Relaxed structures from a DFT study of an adlayer of CH on N/Ti-terminated TiN(100)

They can include metastable forms and reference structures, such as a clean host or a free molecule. Learned potentials proposed many of the starting structures, and made any amorphous part.

A slab (C12H12N48Ti48), relaxed in rev-vdW-DF2 with the first 48 atoms held:
120
Lattice="10.7848 0 0 -4.148 9.9552 0 0 0 22.5" pbc="T T F"
N 0.01 0 6
Ti 2.084 0.415 6
N 4.158 0.83 6
Ti 6.232 1.244 6
N 8.306 1.659 6
Ti -0.405 2.074 6
N 1.669 2.489 6
Ti 3.743 2.904 6
N 5.817 3.318 6
Ti 7.891 3.733 6
N -0.82 4.148 6
Ti 1.254 4.563 6
N 3.328 4.978 6
Ti 5.402 5.392 6
N 7.476 5.807 6
Ti -1.234 6.222 6
N 0.84 6.637 6
Ti 2.914 7.052 6
N 4.988 7.466 6
Ti 7.062 7.881 6
N -1.649 8.296 6
Ti 0.425 8.711 6
N 2.499 9.126 6
Ti 4.573 9.54 6
Ti 0.01 0 8.115
N 2.084 0.415 8.115
Ti 4.158 0.83 8.115
N 6.232 1.244 8.115
Ti 8.306 1.659 8.115
N -0.405 2.074 8.115
Ti 1.669 2.489 8.115
N 3.743 2.904 8.115
Ti 5.817 3.318 8.115
N 7.891 3.733 8.115
Ti -0.82 4.148 8.115
N 1.254 4.563 8.115
Ti 3.328 4.978 8.115
N 5.402 5.392 8.115
Ti 7.476 5.807 8.115
N -1.234 6.222 8.115
Ti 0.84 6.637 8.115
N 2.914 7.052 8.115
Ti 4.988 7.466 8.115
N 7.062 7.881 8.115
Ti -1.649 8.296 8.115
N 0.425 8.711 8.115
Ti 2.499 9.126 8.115
N 4.573 9.54 8.115
Ti 2.117 0.432 10.185
Ti 6.245 1.229 10.181
Ti -0.396 2.052 10.182
Ti 3.776 2.921 10.185
Ti 7.904 3.718 10.182
Ti 1.263 4.541 10.181
Ti 5.436 5.41 10.185
Ti -1.222 6.207 10.181
Ti 2.922 7.029 10.181
Ti 7.095 7.898 10.185
Ti 0.438 8.696 10.181
Ti 4.582 9.518 10.181
N 0.012 0 10.271
N 4.168 0.843 10.273
N 8.299 1.645 10.272
N 1.671 2.489 10.27
N 5.827 3.331 10.272
N -0.827 4.134 10.272
N 3.33 4.978 10.271
N 7.487 5.82 10.273
N 0.833 6.623 10.272
N 4.989 7.467 10.27
N -1.639 8.309 10.273
N 2.492 9.112 10.272
N 2.031 0.456 12.281
N 6.206 1.324 12.268
N -0.517 2.017 12.265
N 3.69 2.944 12.281
N 7.865 3.813 12.269
N 1.142 4.506 12.265
N 5.349 5.433 12.281
N -1.261 6.303 12.269
N 2.801 6.995 12.265
N 7.008 7.921 12.281
N 0.398 8.791 12.269
N 4.46 9.484 12.265
Ti 0.013 0.025 12.426
Ti 4.218 0.945 12.427
Ti 8.22 1.544 12.43
Ti 1.671 2.515 12.426
Ti 5.877 3.433 12.427
Ti -0.905 4.032 12.43
Ti 3.331 5.003 12.426
Ti 7.536 5.922 12.428
Ti 0.754 6.52 12.43
Ti 4.99 7.493 12.426
Ti -1.589 8.411 12.427
Ti 2.412 9.01 12.431
C 2.633 0.473 13.572
C 6.364 0.717 13.554
C 0.072 2.128 13.553
C 4.292 2.961 13.572
C 8.023 3.206 13.554
C 1.732 4.616 13.554
C 5.951 5.45 13.572
C -1.102 5.695 13.554
C 3.39 7.106 13.553
C -3.175 7.94 13.571
C 0.557 8.184 13.554
C 5.051 9.593 13.553
H 6.174 1.334 14.439
H -0.554 2.029 14.444
H 7.834 3.822 14.439
H 1.104 4.518 14.443
H -1.292 6.311 14.439
H 2.763 7.007 14.443
H 0.367 8.8 14.439
H 4.422 9.495 14.443
H 1.978 0.457 14.451
H 3.636 2.946 14.451
H 5.296 5.435 14.451
H 6.956 7.926 14.451
